Relaxed structures from a DFT study of these cases:
- a Si vacancy with added 2 H near the interface of HfO2/SiO2 on Si0.75Ge0.25(001) strained to Si
- a Si vacancy near the interface of HfO2/SiO2 on Si0.75Ge0.25(001) strained to Si

They can include metastable forms and reference structures, such as a clean host or a free molecule. Learned potentials proposed many of the starting structures, and made any amorphous part.

A periodic cell (Ge22H6Hf33O130Si99, charge -1, net moment 1 μB), relaxed in r2SCAN:
290
Lattice="10.8885 0 0 0 10.8885 0 1.0626 -0.3853 38.1647" pbc="T T T"
O 2.843 2.769 0.049
O 8.313 8.138 0.101
Si 4.047 3.868 0.22
Si 9.475 9.277 0.2
Si 1.597 1.754 0.327
Si 2 7.065 0.297
Si 4.071 9.392 0.277
Si 7.207 6.988 0.403
Si 7.503 1.809 0.487
Si 9.145 3.577 0.482
Ge 2.83 0.061 1.538
Si 0.244 8.146 1.496
Si 8.513 0.057 1.632
Si 5.675 2.781 1.597
Si 3.07 5.51 1.635
Ge 5.59 8.188 1.629
Ge 8.307 5.397 1.73
Ge 0.071 2.762 1.761
Si 4.299 1.385 2.932
Ge 1.562 4.216 2.998
Si 9.812 6.798 2.96
Si 1.52 9.527 2.967
Ge 7.022 9.621 2.97
Si 6.914 4.094 3.123
Si 4.337 6.809 3.106
Si 9.767 1.299 3.169
Ge 8.407 8.169 4.347
Si 5.617 0.054 4.37
Ge 2.939 2.741 4.356
Si 8.343 2.719 4.419
Si 0.207 5.516 4.432
Si 2.912 8.202 4.364
Si 0.258 -0.039 4.465
Si 5.653 5.473 4.507
Si 1.587 1.373 5.795
Si 6.981 1.375 5.758
Si 4.264 4.109 5.788
Si 9.732 4.103 5.766
Si 7.042 6.835 5.811
Si 1.571 6.859 5.761
Si 9.745 9.527 5.779
Si 4.284 9.557 5.754
Ge 8.365 0.011 7.147
Si 0.205 2.74 7.143
Si 5.656 8.202 7.141
Si 2.962 0.045 7.155
Ge 5.618 2.724 7.154
Ge 2.91 5.485 7.169
Si 8.415 5.485 7.16
Ge 11.074 8.156 7.179
Si 9.747 1.389 8.534
Si 1.539 4.096 8.54
Ge 7.015 4.141 8.533
Si 4.331 6.832 8.537
Si 7 9.534 8.548
Si 4.284 1.362 8.575
Si 9.724 6.806 8.606
Ge 1.572 9.577 8.555
Si 5.713 0.048 9.92
Si 11.046 0.021 9.934
Si 2.971 2.815 9.89
Si 5.611 5.452 9.937
Si 8.351 8.195 9.947
Ge 8.33 2.689 9.955
Si 11.102 5.446 9.95
Ge 2.971 8.176 9.961
Si 1.59 1.41 11.147
Si 4.45 3.972 11.332
Si 9.703 4.103 11.277
Si 1.581 6.792 11.338
Si 6.976 6.82 11.28
Si 4.398 9.569 11.278
Si 6.831 1.494 11.389
Si 9.657 9.584 11.369
Ge 2.996 0.101 12.528
Ge 11.065 2.659 12.553
Si 3.067 5.44 12.615
Ge 8.372 5.507 12.687
Si 11.089 8.196 12.691
Si 8.228 0.084 12.754
Ge 5.679 8.18 12.753
H 6.261 3.343 13.515
H 5.362 1.904 13.68
Ge 1.615 4.07 13.857
Si 1.657 9.592 13.881
Si 9.741 1.318 14.052
Si 9.763 6.853 14.107
Si 4.227 6.842 14.151
Si 4.233 1.159 14.271
Si 7.136 4.24 14.296
Ge 7.024 9.555 14.335
Si 11.002 5.225 15.238
Si 0.523 0.172 15.292
Si 2.61 2.487 15.262
Si 8.814 3.004 15.372
Si 3.216 8.652 15.356
Si 5.868 5.827 15.487
Si 5.013 10.238 15.521
Si 8.259 7.891 15.63
O 1.476 1.418 15.778
O 9.968 4.08 15.88
O 7.005 6.902 15.972
H 0.886 5.859 16.333
O 3.033 3.323 16.597
O 8.246 2.215 16.7
O 11.18 10.224 16.702
O 2.411 8.547 16.83
O 5.122 5.438 16.896
H 5.259 10.58 16.954
O 8.918 8.124 17.136
Si 1.263 9.342 17.672
Si 2.592 3.396 18.141
O 6.478 3.55 18.065
Si 7.875 2.734 18.177
O 10.034 5.936 18.166
O 1.074 3.995 18.287
Si 5.319 4.66 18.279
Si 9.777 7.525 18.372
O 11.2 8.286 18.454
O 9.219 3.503 18.715
O 2.686 1.919 18.772
O 3.836 4.224 18.811
Si 10.503 4.522 18.819
O 1.993 10.264 18.798
O 7.47 1.509 19.134
O 5.955 5.576 19.463
Si 2.066 0.742 19.662
O 8.978 7.734 19.809
O 11.443 1.238 20.031
O 6.658 10.078 20.147
Si 7.526 0.553 20.414
O 10.722 4.785 20.397
O 9.114 0.243 20.63
O 2.912 0.553 21.029
Si 6.378 5.182 20.973
Si 10.392 1.02 21.209
O 7.82 4.528 21.269
Si 9.181 7.985 21.396
Hf 5.992 8.792 21.459
O 5.274 4.147 21.6
O 6.368 6.653 21.684
O 7.057 1.221 21.803
O 3.24 5.75 21.825
O 10.346 8.95 21.77
Hf 9.713 4.46 21.984
O 10.04 2.411 22.051
O 4.143 8.223 22.057
O 7.838 8.564 22.224
O 2.837 3.133 22.321
Si 3.876 4.355 22.347
O 9.314 6.578 22.259
O 1.542 7.692 22.311
O 11.056 0.277 22.493
Si 3.004 7.176 22.532
O 5.39 10.265 22.731
Hf 3.133 1.022 22.93
O 11.283 4.806 23.312
Hf 0.686 9.228 23.287
Hf 7.569 6.624 23.496
O 2.581 9.947 23.452
Hf 6.569 0.841 23.685
O 4.888 1.942 23.736
O 1.588 1.805 23.898
O 3.829 4.586 24.008
O 6.458 4.993 23.983
Hf 10.43 1.533 24.108
O 8.85 4.857 24.121
O 8.403 1.973 24.16
O 3.333 7.193 24.208
O 5.868 7.6 24.216
Hf 1.836 3.819 24.333
Hf 4.434 9.181 24.281
O 11.453 7.822 24.823
Hf 10.419 6.027 24.891
O 10.624 10.596 24.89
O 8.718 7.446 24.951
O 6.215 10.136 25.046
Hf 5.028 5.908 25.145
O 3.711 0.322 25.222
Hf 7.496 3.595 25.17
O 10.991 3.059 25.417
O 1.368 5.471 25.629
O 6.572 1.661 25.697
Hf 4.531 2.185 25.87
O 2.709 3.001 26.06
O 5.578 3.997 26.093
Hf 2.147 7.307 26.168
O 3.707 8.76 26.188
O 6.69 6.26 26.485
O 3.748 6.01 26.668
O 8.594 9.76 26.682
O 9.78 5.987 26.767
Hf 6.81 -0.253 26.909
Hf 8.287 7.576 26.942
Hf 10.514 10.41 26.945
O 1.448 0.763 27.005
O 1.272 9.109 27.027
O 7.987 3.746 27.063
Hf 3.013 10.462 27.061
O 9.916 1.441 27.193
Hf 0.931 2.703 27.314
O 4.684 0.882 27.509
O 6.481 8.81 27.711
Hf 6.501 4.904 28.05
O 1.938 6.896 28.23
O 9.963 7.936 28.179
O 7.258 1.124 28.344
O 10.382 3.903 28.356
Hf 8.869 2.485 28.534
O 2.23 3.782 28.475
O 4.894 3.664 28.619
Hf 3.371 5.461 28.653
O 8.014 6.161 28.707
Hf 9.946 5.843 28.908
O 5.215 6.38 29.004
O 2.763 9.711 29.025
O 10.611 10.324 29.029
Hf 0.824 8.501 29.135
Hf 5.589 1.87 29.359
O 0.915 1.856 29.5
Hf 5.753 8.32 29.543
O 7.291 3.458 29.558
O 5.403 10.479 29.818
O 3.718 1.498 30.046
O 11.061 6.923 30.267
O 9.271 1.871 30.427
Hf 2.347 2.959 30.355
O 2.894 5.101 30.537
O 7.371 8.194 30.517
Hf 10.89 0.479 30.74
Hf 3.599 10.354 30.678
O 9.528 4.657 30.885
O 4.392 8.461 31.041
O 0.905 9.349 31.042
O 5.838 2.497 31.389
Hf 7.918 3.234 31.551
O 1.936 0.844 31.751
O 1.041 3.674 31.804
Si 10.563 4.491 32.106
Si 7.699 8.391 32.088
O 3.488 3.367 32.223
O 7.059 4.921 32.216
O 9.16 7.827 32.348
Hf 11.153 7.857 32.301
O 9.868 0.083 32.427
O 2.38 7.2 32.411
O 7.452 9.938 32.458
Hf 2.5 5.171 32.617
Si 4.821 2.589 32.666
O 7.79 1.69 32.771
O 11.222 5.8 32.774
O 6.487 7.579 32.902
O 3.197 9.825 32.851
O 4.251 1.1 33.023
Si 8.395 0.233 33.073
Si 2.736 0.464 33.142
O 4.711 5.931 33.088
Hf 4.04 7.938 33.117
O 9.735 3.575 33.199
Si 6.361 5.925 33.238
O 5.431 3.308 33.994
O 11.18 8.717 34.082
O 1.91 0.77 34.456
O 2.428 5.181 34.573
O 7.172 5.826 34.647
O 8.245 0.052 34.693
Si 9.961 3.423 34.868
O 3.4 7.592 34.965
O 11.492 2.874 35.188
O 8.766 2.494 35.392
O 9.623 4.905 35.398
O 9.244 7.46 35.376
O 3.472 2.535 35.455
Si 5.1 2.789 35.527
Si 10.741 8.131 35.517
Si 1.941 1.954 35.58
Si 8.475 6.051 35.611
Si 2.423 6.431 35.601
Si 7.788 1.226 35.709
O 6.176 1.551 35.651
O 11.801 6.96 35.857
O 5.437 3.788 36.767
O 10.809 9.205 36.758
O 1.849 1.266 37.037
O 2.83 5.861 37.064
O 7.864 5.976 37.107
O 8.119 0.764 37.205
H 5.784 9.576 37.23
H 10.696 3.619 37.32
O 4.022 7.907 37.954

A periodic cell (Ge22H6Hf33O130Si99), relaxed in r2SCAN:
290
Lattice="10.8885 0 0 0 10.8885 0 1.0626 -0.3853 38.1647" pbc="T T T"
O 2.844 2.763 0.065
O 8.313 8.135 0.115
Si 4.05 3.861 0.209
Si 9.477 9.271 0.187
Si 1.596 1.748 0.316
Si 2.001 7.058 0.281
Si 4.072 9.389 0.265
Si 7.207 6.98 0.39
Si 7.504 1.804 0.472
Si 9.146 3.573 0.472
Ge 2.83 0.056 1.528
Si 0.246 8.139 1.483
Si 8.515 0.053 1.618
Si 5.678 2.775 1.592
Si 3.074 5.505 1.622
Ge 5.59 8.181 1.617
Ge 8.306 5.389 1.722
Ge 0.069 2.755 1.752
Si 4.297 1.376 2.922
Si 9.812 6.792 2.946
Ge 1.563 4.212 2.98
Si 1.519 9.52 2.953
Ge 7.021 9.619 2.951
Si 6.915 4.09 3.118
Si 4.338 6.803 3.093
Si 9.763 1.294 3.157
Ge 2.933 2.735 4.343
Si 2.91 8.192 4.349
Ge 8.406 8.168 4.328
Si 5.616 0.044 4.359
Si 8.345 2.714 4.411
Si 0.209 5.51 4.416
Si 0.253 10.841 4.449
Si 5.652 5.472 4.499
Si 6.98 1.367 5.742
Si 1.568 6.852 5.747
Si 4.281 9.542 5.739
Si 1.579 1.364 5.778
Si 4.262 4.102 5.771
Si 9.74 4.1 5.752
Si 7.047 6.839 5.796
Si 9.743 9.519 5.764
Si 2.946 0.022 7.128
Ge 8.361 0.004 7.135
Si 0.204 2.732 7.139
Ge 5.616 2.717 7.136
Si 8.431 5.495 7.135
Si 5.656 8.197 7.14
Ge 2.908 5.475 7.154
Ge 11.071 8.148 7.169
Si 4.268 1.342 8.53
Si 9.741 1.373 8.525
Si 1.538 4.096 8.532
Ge 7.027 4.147 8.485
Si 4.32 6.823 8.525
Si 7.005 9.532 8.544
Ge 1.563 9.566 8.548
Si 9.728 6.804 8.602
Si 5.67 0.035 9.899
Si 11.038 0.014 9.935
Ge 8.337 2.722 9.933
Si 2.956 2.766 9.864
Si 5.65 5.457 9.912
Si 8.348 8.191 9.947
Si 11.103 5.437 9.95
Ge 2.971 8.165 9.958
Si 1.583 1.39 11.158
Si 4.479 3.934 11.242
Si 6.797 1.529 11.309
Si 9.707 4.104 11.288
Si 1.608 6.758 11.33
Si 6.986 6.817 11.291
Si 4.387 9.554 11.285
Si 9.634 9.597 11.362
Ge 2.989 0.083 12.539
Ge 11.062 2.648 12.556
Si 3.114 5.378 12.647
Ge 8.374 5.499 12.703
Si 11.089 8.184 12.695
Si 8.175 0.127 12.787
Ge 5.68 8.174 12.756
H 6.258 3.334 13.566
H 5.358 1.882 13.706
Ge 1.613 4.049 13.867
Si 1.649 9.576 13.887
Si 9.736 1.322 14.062
Si 9.768 6.848 14.117
Si 4.241 6.83 14.158
Si 4.223 1.134 14.286
Si 7.144 4.24 14.325
Ge 7.008 9.551 14.348
Si 0.512 0.149 15.303
Si 2.602 2.471 15.281
Si 11.016 5.228 15.252
Si 8.824 3 15.398
Si 3.2 8.631 15.367
Si 5.874 5.83 15.512
Si 4.998 10.215 15.541
Si 8.272 7.893 15.648
O 1.464 1.399 15.773
O 9.985 4.077 15.876
O 7.007 6.916 15.969
H 0.913 5.858 16.336
O 3.025 3.311 16.604
O 8.264 2.199 16.713
O 11.174 10.2 16.703
O 2.397 8.526 16.83
O 5.114 5.454 16.907
H 5.247 10.559 16.971
O 8.93 8.122 17.14
Si 1.26 9.33 17.689
O 6.493 3.567 18.016
Si 7.876 2.735 18.19
Si 2.592 3.387 18.158
O 10.04 5.929 18.154
O 1.076 3.994 18.29
Si 5.327 4.658 18.287
Si 9.778 7.513 18.39
O 11.201 8.276 18.467
O 9.225 3.5 18.711
O 2.687 1.907 18.773
O 3.845 4.212 18.808
Si 10.507 4.521 18.835
O 2.002 10.262 18.788
O 7.435 1.528 19.147
O 5.968 5.565 19.465
Si 2.07 0.733 19.675
O 8.969 7.721 19.809
O 0.557 1.225 20.03
O 6.652 10.076 20.142
Si 7.519 0.55 20.418
O 10.723 4.793 20.403
O 9.112 0.25 20.6
O 2.917 0.538 21.034
Si 6.385 5.178 20.983
Si 10.385 1.015 21.206
O 7.825 4.518 21.261
Si 9.18 7.982 21.4
Hf 5.99 8.795 21.469
O 5.278 4.144 21.599
O 6.377 6.653 21.682
O 10.356 8.943 21.746
O 7.063 1.209 21.812
O 3.243 5.742 21.821
O 10.039 2.409 22.041
Hf 9.712 4.455 21.997
O 4.143 8.215 22.042
O 7.843 8.569 22.226
O 2.845 3.122 22.318
Si 3.879 4.349 22.348
O 9.311 6.575 22.259
O 1.543 7.684 22.305
O 11.036 0.267 22.492
Si 3.005 7.17 22.527
O 5.38 10.266 22.735
Hf 3.142 1.014 22.942
O 11.286 4.802 23.311
Hf 0.685 9.219 23.282
O 2.576 9.938 23.449
Hf 7.571 6.627 23.504
Hf 6.571 0.835 23.696
O 4.894 1.943 23.742
O 1.586 1.796 23.89
O 3.83 4.582 24.006
O 6.462 4.993 23.978
Hf 10.429 1.524 24.11
O 8.853 4.852 24.116
O 8.404 1.97 24.158
O 3.336 7.19 24.203
O 5.868 7.601 24.209
Hf 1.838 3.811 24.333
Hf 4.43 9.178 24.286
O 11.456 7.813 24.816
Hf 10.422 6.02 24.894
O 10.625 10.587 24.888
O 8.723 7.443 24.953
O 6.213 10.13 25.049
Hf 5.029 5.905 25.141
O 3.709 0.318 25.213
Hf 7.496 3.591 25.168
O 10.993 3.053 25.414
O 1.371 5.463 25.628
O 6.576 1.655 25.702
Hf 4.534 2.182 25.876
O 2.71 2.993 26.057
O 5.579 3.993 26.087
Hf 2.148 7.3 26.166
O 3.707 8.755 26.188
O 6.692 6.252 26.478
O 3.75 6.006 26.664
O 8.593 9.754 26.681
O 9.782 5.978 26.768
Hf 6.808 -0.263 26.914
Hf 8.288 7.57 26.945
Hf 10.512 10.403 26.943
O 1.446 0.757 27.002
O 1.27 9.102 27.023
O 7.988 3.739 27.061
Hf 3.011 10.456 27.059
O 9.915 1.435 27.187
Hf 0.93 2.696 27.312
O 4.684 0.871 27.506
O 6.485 8.795 27.71
Hf 6.501 4.897 28.046
O 1.937 6.887 28.227
O 9.963 7.927 28.178
O 7.258 1.114 28.346
O 10.381 3.895 28.356
Hf 8.868 2.477 28.53
O 2.232 3.773 28.473
O 4.895 3.649 28.607
Hf 3.369 5.453 28.647
O 8.013 6.153 28.704
Hf 9.945 5.835 28.906
O 5.215 6.368 29.002
O 2.76 9.703 29.02
O 10.61 10.316 29.026
Hf 0.824 8.493 29.13
Hf 5.589 1.862 29.355
O 0.915 1.848 29.498
Hf 5.755 8.307 29.541
O 7.289 3.45 29.555
O 5.401 10.463 29.81
O 3.72 1.487 30.046
O 11.061 6.917 30.267
O 9.269 1.863 30.426
Hf 2.348 2.949 30.351
O 2.896 5.092 30.533
O 7.373 8.184 30.516
Hf 10.89 0.471 30.736
Hf 3.598 10.343 30.671
O 9.527 4.649 30.884
O 4.391 8.449 31.038
O 0.908 9.342 31.038
O 5.841 2.485 31.387
Hf 7.918 3.224 31.545
O 1.937 0.837 31.75
O 1.043 3.667 31.801
Si 10.564 4.484 32.103
Si 7.7 8.384 32.086
O 3.489 3.359 32.221
O 7.061 4.911 32.216
Hf 11.152 7.848 32.29
O 9.869 0.073 32.426
O 2.38 7.191 32.408
O 9.16 7.822 32.354
O 7.45 9.932 32.457
Hf 2.5 5.163 32.608
Si 4.821 2.58 32.661
O 7.792 1.685 32.777
O 11.222 5.792 32.772
O 3.201 9.817 32.848
O 6.486 7.572 32.9
O 4.252 1.096 33.032
Si 8.395 0.225 33.068
Si 2.738 0.455 33.138
O 4.711 5.922 33.086
Hf 4.042 7.93 33.107
O 9.74 3.566 33.199
Si 6.361 5.918 33.232
O 5.432 3.302 33.991
O 11.189 8.704 34.078
O 1.913 0.761 34.455
O 2.425 5.169 34.57
O 7.173 5.819 34.645
O 8.249 0.041 34.691
Si 9.963 3.414 34.861
O 3.402 7.584 34.964
O 11.492 2.866 35.195
O 8.771 2.487 35.4
O 9.625 4.895 35.401
O 9.248 7.451 35.382
O 3.474 2.527 35.467
Si 5.102 2.78 35.517
Si 10.747 8.12 35.508
Si 1.942 1.946 35.572
Si 8.477 6.042 35.599
Si 2.425 6.422 35.589
Si 7.79 1.218 35.698
O 6.177 1.544 35.652
O 11.807 6.954 35.871
O 5.44 3.777 36.765
O 10.808 9.198 36.754
O 1.849 1.259 37.036
O 2.838 5.849 37.057
O 7.866 5.967 37.103
O 8.114 0.756 37.202
H 5.788 9.577 37.224
H 10.709 3.627 37.32
O 4.021 7.905 37.953

A periodic cell (Ge22H6Hf33O130Si99, charge -2), relaxed in r2SCAN:
290
Lattice="10.8885 0 0 0 10.8885 0 1.0626 -0.3853 38.1647" pbc="T T T"
O 2.839 2.763 0.043
O 8.312 8.133 0.097
Si 4.043 3.862 0.22
Si 9.474 9.272 0.202
Si 1.594 1.748 0.327
Si 1.998 7.06 0.298
Si 4.07 9.387 0.281
Si 7.205 6.984 0.404
Si 7.502 1.803 0.488
Si 9.142 3.571 0.483
Ge 2.827 0.056 1.54
Si 0.243 8.14 1.498
Si 8.511 0.05 1.634
Si 5.673 2.775 1.594
Si 3.067 5.504 1.636
Ge 5.589 8.182 1.633
Ge 8.306 5.391 1.73
Ge 0.069 2.756 1.763
Si 4.299 1.379 2.93
Ge 1.561 4.208 3.003
Si 9.811 6.79 2.963
Si 1.52 9.52 2.97
Ge 7.022 9.613 2.976
Si 6.913 4.084 3.121
Si 4.336 6.801 3.11
Si 9.767 1.29 3.171
Si 5.615 0.049 4.372
Ge 2.941 2.734 4.359
Si 8.339 2.709 4.418
Si 0.203 5.508 4.438
Si 2.911 8.196 4.37
Ge 8.407 8.159 4.354
Si 0.26 -0.046 4.47
Si 5.652 5.462 4.507
Si 1.591 1.369 5.8
Si 6.979 1.369 5.763
Si 4.263 4.104 5.794
Si 9.724 4.094 5.77
Si 7.037 6.823 5.814
Si 1.568 6.852 5.765
Si 9.743 9.522 5.783
Si 4.284 9.555 5.758
Si 0.204 2.734 7.142
Si 5.654 8.194 7.14
Si 2.97 0.047 7.167
Ge 8.362 0.004 7.154
Ge 5.617 2.718 7.162
Ge 2.908 5.48 7.175
Si 8.403 5.47 7.17
Ge 11.071 8.15 7.184
Si 9.748 1.385 8.536
Si 1.538 4.083 8.543
Si 4.336 6.824 8.541
Si 4.292 1.361 8.598
Ge 7.007 4.126 8.556
Si 9.718 6.794 8.606
Si 6.992 9.524 8.551
Ge 1.576 9.572 8.556
Si 11.047 0.014 9.932
Si 5.738 0.052 9.938
Si 2.979 2.828 9.905
Si 8.348 8.184 9.948
Ge 8.317 2.654 9.97
Si 5.587 5.434 9.955
Si 11.096 5.436 9.95
Ge 2.973 8.17 9.963
Si 1.592 1.408 11.141
Si 9.694 4.088 11.272
Si 1.562 6.799 11.337
Si 6.968 6.808 11.277
Si 4.403 9.567 11.273
Si 6.824 1.489 11.442
Si 4.437 3.975 11.383
Si 9.665 9.568 11.37
Ge 2.994 0.094 12.523
Ge 11.064 2.651 12.551
Si 3.041 5.463 12.601
Si 8.247 0.058 12.734
Ge 8.363 5.491 12.684
Si 11.084 8.19 12.691
Ge 5.678 8.174 12.752
H 6.245 3.338 13.502
H 5.369 1.883 13.628
Ge 1.613 4.07 13.849
Si 1.656 9.586 13.879
Si 9.741 1.303 14.046
Si 4.218 6.84 14.147
Si 9.757 6.84 14.1
Si 4.239 1.163 14.252
Si 7.122 4.224 14.293
Ge 7.033 9.548 14.327
Si 2.618 2.487 15.248
Si 10.992 5.21 15.231
Si 0.528 0.17 15.289
Si 8.805 2.986 15.364
Si 3.223 8.656 15.354
Si 5.86 5.82 15.481
Si 5.021 10.244 15.507
Si 8.255 7.878 15.623
O 1.486 1.416 15.768
O 9.956 4.067 15.874
O 7 6.891 15.97
H 0.872 5.844 16.328
O 3.038 3.316 16.592
O 8.249 2.195 16.699
O 11.19 10.23 16.708
O 2.421 8.554 16.833
O 5.113 5.441 16.895
H 5.267 10.589 16.94
O 8.919 8.107 17.13
Si 1.269 9.34 17.674
O 6.491 3.559 18.044
Si 2.598 3.381 18.135
Si 7.877 2.726 18.171
O 10.041 5.923 18.166
O 1.08 3.98 18.29
Si 5.321 4.655 18.272
Si 9.782 7.512 18.365
O 11.203 8.277 18.445
O 9.225 3.487 18.711
O 2.695 1.902 18.764
O 3.843 4.207 18.808
Si 10.508 4.507 18.818
O 1.991 10.252 18.814
O 7.449 1.516 19.138
O 5.953 5.566 19.463
Si 2.078 0.735 19.671
O 8.982 7.72 19.802
O 0.571 1.243 20.042
O 6.666 10.066 20.135
Si 7.534 0.541 20.405
O 10.722 4.771 20.397
O 9.128 0.239 20.591
O 2.926 0.552 21.036
Si 6.377 5.171 20.972
Si 10.392 1.014 21.203
O 7.818 4.516 21.263
Si 9.183 7.972 21.39
Hf 5.992 8.784 21.452
O 5.274 4.137 21.602
O 6.368 6.641 21.683
O 7.084 1.196 21.805
O 3.242 5.737 21.832
O 10.35 8.936 21.759
O 10.034 2.402 22.046
Hf 9.711 4.45 21.985
O 4.141 8.212 22.04
O 7.84 8.552 22.215
O 2.837 3.125 22.325
O 9.313 6.567 22.255
O 1.541 7.68 22.309
Si 3.879 4.344 22.355
O 11.037 0.263 22.492
Si 3.005 7.169 22.53
O 5.407 10.245 22.724
Hf 3.143 1.018 22.946
O 11.278 4.796 23.311
Hf 0.685 9.219 23.282
O 2.577 9.938 23.442
Hf 7.566 6.618 23.495
Hf 6.586 0.827 23.687
O 4.914 1.938 23.717
O 1.577 1.795 23.894
O 3.833 4.571 24.016
O 6.452 4.988 23.984
Hf 10.425 1.524 24.107
O 8.844 4.852 24.12
O 8.403 1.974 24.159
O 3.334 7.187 24.205
O 5.867 7.595 24.21
Hf 1.834 3.805 24.335
Hf 4.43 9.181 24.28
O 11.45 7.816 24.817
Hf 10.416 6.02 24.887
O 8.716 7.444 24.946
O 10.626 10.587 24.891
Hf 5.025 5.908 25.147
O 6.203 10.127 25.052
O 3.706 0.321 25.201
Hf 7.485 3.588 25.168
O 10.983 3.054 25.416
O 1.365 5.467 25.624
O 6.569 1.658 25.696
Hf 4.515 2.186 25.842
O 2.691 3.004 26.072
O 5.573 4.001 26.106
Hf 2.14 7.304 26.17
O 3.702 8.752 26.186
O 6.685 6.263 26.481
O 3.743 6.01 26.67
O 8.582 9.765 26.68
O 9.781 5.987 26.765
Hf 6.775 -0.254 26.915
Hf 8.281 7.586 26.937
Hf 10.502 10.405 26.943
O 1.441 0.761 27.012
O 1.265 9.107 27.024
Hf 3.016 10.464 27.049
O 7.984 3.747 27.059
O 9.913 1.44 27.192
Hf 0.926 2.7 27.311
O 4.699 0.887 27.501
O 6.497 8.789 27.716
Hf 6.495 4.906 28.044
O 1.926 6.891 28.229
O 9.959 7.942 28.172
O 7.259 1.122 28.347
O 10.375 3.903 28.356
Hf 8.861 2.484 28.526
O 2.218 3.786 28.481
O 4.875 3.697 28.646
Hf 3.372 5.458 28.654
O 8.011 6.16 28.703
Hf 9.943 5.845 28.896
O 5.211 6.388 29.003
O 2.751 9.709 29.022
O 10.604 10.324 29.031
Hf 0.82 8.501 29.13
Hf 5.578 1.876 29.331
O 0.91 1.857 29.505
Hf 5.755 8.318 29.539
O 7.282 3.459 29.55
O 5.398 10.472 29.803
O 3.713 1.495 30.036
O 11.049 6.927 30.267
O 9.263 1.871 30.425
Hf 2.345 2.959 30.351
O 2.883 5.108 30.54
O 7.37 8.191 30.522
Hf 10.885 0.479 30.736
Hf 3.596 10.352 30.666
O 9.521 4.652 30.887
O 4.39 8.46 31.041
O 0.9 9.349 31.043
O 5.834 2.496 31.381
Hf 7.909 3.23 31.539
O 1.935 0.842 31.748
O 1.038 3.67 31.805
Si 10.558 4.486 32.105
Si 7.696 8.391 32.09
O 3.487 3.366 32.22
O 7.058 4.92 32.215
Hf 11.149 7.855 32.295
O 9.864 0.085 32.428
O 2.375 7.198 32.411
O 9.155 7.829 32.357
O 7.447 9.939 32.459
Hf 2.493 5.168 32.613
Si 4.82 2.588 32.659
O 7.785 1.692 32.771
O 11.217 5.796 32.771
O 3.197 9.823 32.849
O 6.484 7.579 32.906
O 4.25 1.1 33.021
Si 8.39 0.235 33.071
Si 2.736 0.462 33.137
O 4.71 5.93 33.086
Hf 4.037 7.936 33.11
O 9.736 3.571 33.203
Si 6.359 5.924 33.237
O 5.429 3.305 33.991
O 11.179 8.713 34.08
O 1.91 0.767 34.452
O 2.428 5.179 34.572
O 7.172 5.823 34.646
O 8.242 0.051 34.691
Si 9.961 3.42 34.868
O 3.399 7.591 34.963
O 11.491 2.87 35.188
O 8.766 2.491 35.395
O 9.622 4.901 35.401
O 9.243 7.456 35.376
O 3.471 2.531 35.453
Si 5.098 2.787 35.524
Si 10.741 8.127 35.515
O 6.175 1.549 35.65
Si 1.941 1.948 35.578
Si 8.474 6.048 35.611
Si 2.424 6.429 35.598
Si 7.787 1.223 35.71
O 11.801 6.956 35.856
O 5.434 3.785 36.766
O 10.808 9.2 36.758
O 1.848 1.259 37.034
O 2.831 5.858 37.062
O 7.86 5.974 37.107
O 8.119 0.757 37.205
H 5.783 9.571 37.233
H 10.698 3.609 37.322
O 4.023 7.901 37.955
